Relaxed structures from a DFT study of As on Ga's site at the intrinsic stacking fault on (111) in GaN (F-43m)

They can include metastable forms and reference structures, such as a clean host or a free molecule. Learned potentials proposed many of the starting structures, and made any amorphous part.

A guest at one site (AsGa95N96), relaxed in r2SCAN:
192
Lattice="9.543 -5.5097 0 0 11.0193 0 0 0 20.7713" pbc="T T T"
Ga 4.774 -2.755 0.001
Ga 7.993 -2.766 0.022
Ga 6.366 -0.03 0
Ga 3.21 5.523 0
Ga 6.393 5.482 0.022
As 0.169 -0.097 0.063
N 4.754 -2.744 1.949
N 3.147 0.013 1.941
N 6.34 0.007 1.95
N 9.528 0.015 1.948
N 1.569 2.77 1.947
N 4.752 2.762 1.948
N 7.929 2.767 1.947
N 3.165 5.527 1.95
N 1.563 8.289 1.941
N 7.935 -2.735 1.961
N 6.337 5.516 1.961
N 9.454 -5.458 2.201
Ga 6.345 -3.662 2.602
Ga 1.554 -0.896 2.627
Ga 4.744 -0.907 2.595
Ga 7.934 -0.897 2.602
Ga 3.158 1.847 2.597
Ga 6.34 1.843 2.6
Ga 9.523 1.853 2.597
Ga 1.575 4.609 2.6
Ga 4.745 4.598 2.602
Ga 3.158 7.366 2.595
Ga 9.516 -3.619 2.667
Ga 7.893 4.589 2.667
N 6.351 -3.666 4.549
N 4.756 -0.912 4.545
N 3.162 1.844 4.547
N 6.341 1.843 4.55
N 9.528 1.85 4.547
N 1.576 4.608 4.55
N 3.169 7.358 4.545
N 9.531 -3.632 4.608
N 1.584 -0.913 4.576
N 7.939 -0.901 4.551
N 4.751 4.596 4.551
N 7.911 4.583 4.608
Ga 7.941 -4.584 5.209
Ga 3.172 -1.83 5.205
Ga 6.35 -1.827 5.193
Ga 9.53 -1.804 5.223
Ga 1.575 0.929 5.21
Ga 4.753 0.923 5.195
Ga 7.937 0.934 5.197
Ga 3.161 3.68 5.197
Ga 6.328 3.67 5.223
Ga 9.527 3.683 5.21
Ga 1.578 6.444 5.195
Ga 4.758 6.435 5.193
N 6.355 -1.83 7.142
N 4.761 0.922 7.144
N 7.943 0.928 7.146
N 3.169 3.678 7.146
N 1.583 6.437 7.144
N 4.763 6.433 7.142
N 7.942 -4.584 7.158
N 3.178 -1.833 7.152
N 9.534 -1.818 7.166
N 1.584 0.924 7.157
N 6.342 3.673 7.166
N 9.536 3.678 7.157
Ga 9.535 -5.504 7.799
Ga 4.768 -2.751 7.794
Ga 7.944 -2.747 7.797
Ga 3.174 0.003 7.797
Ga 6.354 0.006 7.791
Ga 9.535 0.016 7.801
Ga 1.581 2.762 7.798
Ga 4.755 2.755 7.801
Ga 7.943 2.762 7.798
Ga 3.173 5.515 7.791
Ga 6.352 5.515 7.797
Ga 1.586 8.271 7.797
N 9.541 -5.507 9.745
N 4.772 -2.754 9.741
N 7.949 -2.752 9.743
N 3.181 0 9.743
N 6.36 0.002 9.739
N 9.542 0.006 9.745
N 1.589 2.757 9.743
N 4.767 2.755 9.745
N 7.951 2.757 9.743
N 3.18 5.512 9.739
N 6.359 5.513 9.743
N 1.591 8.266 9.743
Ga 7.95 -4.589 10.385
Ga 3.183 -1.837 10.386
Ga 6.36 -1.834 10.387
Ga 9.541 -1.835 10.382
Ga 1.591 0.919 10.385
Ga 4.771 0.918 10.386
Ga 7.95 0.92 10.386
Ga 3.179 3.676 10.386
Ga 6.36 3.676 10.382
Ga 1.591 6.43 10.386
Ga 4.769 6.43 10.387
Ga 0 9.184 10.385
N 7.957 -4.593 12.331
N 3.19 -1.841 12.333
N 6.365 -1.838 12.334
N 1.598 0.915 12.331
N 4.779 0.917 12.332
N 7.956 0.915 12.332
N 0.004 3.667 12.327
N 3.187 3.673 12.332
N 6.37 3.675 12.327
N 1.596 6.424 12.332
N 4.775 6.427 12.335
N 0.008 9.179 12.331
Ga 4.779 -2.758 12.983
Ga 7.956 -2.757 12.973
Ga 0.007 -0.003 12.969
Ga 3.19 -0.004 12.972
Ga 6.367 -0.002 12.978
Ga 1.597 2.752 12.969
Ga 4.782 2.756 12.967
Ga 7.959 2.752 12.969
Ga 0.005 5.501 12.967
Ga 3.186 5.508 12.978
Ga 6.367 5.509 12.973
Ga 1.599 8.26 12.972
N 4.788 -2.763 14.937
N 7.96 -2.761 14.921
N 0.012 -0.006 14.918
N 3.198 -0.007 14.92
N 6.373 -0.005 14.928
N 1.605 2.747 14.917
N 7.967 2.748 14.917
N 4.796 2.757 14.911
N 0.011 5.489 14.912
N 3.192 5.504 14.928
N 6.372 5.507 14.921
N 1.606 8.255 14.92
Ga 3.209 1.837 15.545
Ga 0.015 7.324 15.545
Ga 6.381 -3.683 15.582
Ga 1.606 -0.926 15.558
Ga 4.786 -0.925 15.577
Ga 7.963 -0.926 15.57
Ga 0.01 1.833 15.555
Ga 6.378 1.833 15.569
Ga 1.603 4.581 15.569
Ga 4.785 4.588 15.57
Ga 7.961 4.586 15.555
Ga 3.195 7.339 15.577
N 6.402 -3.695 17.544
N 1.601 -0.923 17.509
N 4.79 -0.931 17.529
N 7.964 -0.932 17.519
N 0.016 1.836 17.503
N 3.23 1.843 17.481
N 6.384 1.831 17.52
N 1.608 4.577 17.52
N 4.79 4.59 17.519
N 7.962 4.58 17.503
N 0.02 7.302 17.481
N 3.202 7.338 17.529
Ga 1.631 0.94 18.096
Ga 0.003 9.139 18.096
Ga 8.004 -4.62 18.166
Ga 6.383 -1.852 18.176
Ga 3.191 -1.841 18.168
Ga 4.794 0.912 18.165
Ga 7.97 0.904 18.165
Ga 0.014 3.667 18.165
Ga 3.203 3.667 18.165
Ga 6.375 3.666 18.165
Ga 1.608 6.413 18.165
Ga 4.797 6.42 18.176
N 1.699 1.049 20.004
N 9.485 3.516 20.005
N 6.386 -1.876 20.128
N 3.176 -1.833 20.119
N 4.793 0.91 20.118
N 7.944 0.879 20.117
N 0.006 3.68 20.116
N 3.212 3.702 20.117
N 6.36 3.667 20.116
N 1.61 6.416 20.118
N 4.819 6.429 20.128
N 8.083 -4.666 20.166
Ga 3.187 0.015 20.756
Ga 4.771 2.75 20.769
Ga 7.915 2.708 20.761
Ga 1.614 2.812 20.761
Ga 0.005 5.514 20.769
Ga 1.582 8.254 20.756
